Relaxed point defects in SbBiK2Te4 (R-3m)

Each is one defect in a periodic cell, named by the atoms that it adds and removes. Nearby atoms may have rearranged, and its site needn't be the most stable one. Unless it was free, the lattice is the bulk crystal's, which may come from another functional.

One Sb vacancy (Bi8K16Sb7Te32, net moment 1 μB), relaxed in r2SCAN:
63
Lattice="-2.261 11.7485 0 11.305 3.9162 0 -2.261 -16.9701 -16.5133" pbc="T T T"
Sb 6.717 -9.272 -16.494
Sb 2.029 -8.97 -16.317
Te 6.573 -1.728 -15.11
Te 4.538 -10.456 -14.781
Te -0.041 -10.401 -14.756
Te -2.227 -6.696 -14.765
Te 6.791 -6.538 -14.827
Te -0.068 -2.67 -14.784
Te 8.965 -10.219 -14.749
Te 2.155 -6.539 -14.731
K -2.373 -3.982 -12.456
K 4.488 -7.853 -12.43
K 2.171 -3.973 -12.393
K -0.033 -0.027 -12.427
K 4.567 -0.017 -12.406
K -0.004 -7.874 -12.316
K 9.027 -7.754 -12.327
K 6.792 -3.962 -12.345
Te 2.244 -1.332 -10.059
Te -0.057 -5.24 -10.02
Te 4.488 -5.241 -10.039
Te 9.015 -5.227 -9.975
Te -2.293 -1.344 -10.036
Te 6.759 -1.329 -9.996
Te -0.017 2.573 -10.019
Te 4.497 2.597 -10.021
Bi 2.224 -6.551 -8.256
Bi -0.031 -2.64 -8.256
Bi 2.239 1.285 -8.253
Bi 4.481 -2.628 -8.25
Bi 9.009 -2.62 -8.213
Bi -2.282 1.263 -8.24
Bi 6.757 1.287 -8.237
Bi 4.494 5.198 -8.229
Te 2.223 -3.936 -6.477
Te 6.738 -3.924 -6.456
Te -0.017 -0.036 -6.469
Te 4.485 -0.024 -6.47
Te 9.027 0.004 -6.454
Te -2.274 3.87 -6.475
Te 2.214 3.883 -6.478
Te 6.756 3.899 -6.457
K 2.232 -1.307 -4.063
K 6.728 -1.269 -4.083
K -0.032 2.522 -4.084
K 4.469 2.603 -4.071
K -2.273 6.422 -4.117
K 2.212 6.506 -4.127
K 6.732 6.544 -4.104
K 9.058 2.605 -4.042
Te -2.211 8.929 -1.778
Te 2.246 1.335 -1.659
Te 6.746 1.377 -1.734
Te 0.032 5.099 -1.747
Te 4.48 5.243 -1.706
Te 8.888 5.268 -1.696
Te 2.228 9.081 -1.711
Te 6.705 9.224 -1.662
Sb 6.622 4.12 -0.244
Sb 7.042 11.593 -0.151
Sb 2.174 3.793 -0.061
Sb -0.021 7.719 -0.123
Sb 2.25 11.984 -0.095
